Relaxed surfaces of Ta6IrNi11Te12 (Cm)

Miller indices refer to the conventional cell with roughly a = 17.8 Å, b = 3.6 Å, c = 19.4 Å, beta = 102.9°. A slab's termination, or an adsorbate's site, needn't be the most stable one. Unless it was free, the lattice is the bulk crystal's, which may come from another functional.

A (100) slab (2 Ir, 22 Ni, 12 Ta and 24 Te atoms), relaxed in r2SCAN+rVV10 with the first 24 atoms held:
60
Lattice="3.554 0 0 0 19.3774 0 0 0 29.0748" pbc="T T F"
Ni 0 1.611 11.323
Ni 0 4.114 11.372
Ni 0 8.041 11.383
Ni 0 10.546 11.396
Ni 0 14.473 11.371
Ni 0 16.984 11.424
Te 1.777 2.837 12.672
Te 1.777 9.283 12.711
Te 1.777 15.712 12.7
Te 0 6.075 12.939
Te 0 12.523 12.947
Te 0 19.007 12.883
Te 1.777 17.618 16.128
Te 0 1.77 16.223
Te 1.777 4.899 16.192
Te 1.777 11.283 16.221
Te 0 8.102 16.46
Te 0 14.483 16.475
Ir 1.777 0.355 17.704
Ni 1.777 2.913 17.695
Ni 1.777 6.833 17.776
Ni 1.777 9.333 17.789
Ni 1.777 13.238 17.788
Ni 1.777 15.744 17.784
Te 0 15.625 7.443
Te 0 2.917 7.503
Te 0 9.298 7.532
Te 1.777 19.146 7.545
Te 1.777 6.101 7.786
Te 1.777 12.476 7.802
Ni 0 0.924 9.008
Ir 0 17.738 9.036
Ni 0 4.84 9.107
Ni 0 7.344 9.107
Ni 0 11.243 9.118
Ni 0 13.751 9.104
Ta 1.777 2.881 9.767
Ta 1.777 9.296 9.797
Ta 1.777 15.719 9.772
Ta 1.777 19.005 10.591
Ta 1.777 6.085 10.687
Ta 1.777 12.503 10.699
Ta 0 4.871 18.453
Ta 0 11.283 18.483
Ta 0 17.707 18.457
Ta 0 1.617 19.274
Ta 0 8.072 19.374
Ta 0 14.491 19.383
Ni 1.777 3.603 20.002
Ni 1.777 6.107 20.045
Ni 1.777 10.029 20.066
Ni 1.777 12.539 20.066
Ni 1.777 16.464 20.054
Ni 1.777 18.977 20.091
Te 0 4.836 21.35
Te 0 11.285 21.386
Te 0 17.718 21.374
Te 1.777 1.617 21.564
Te 1.777 8.057 21.63
Te 1.777 14.509 21.635
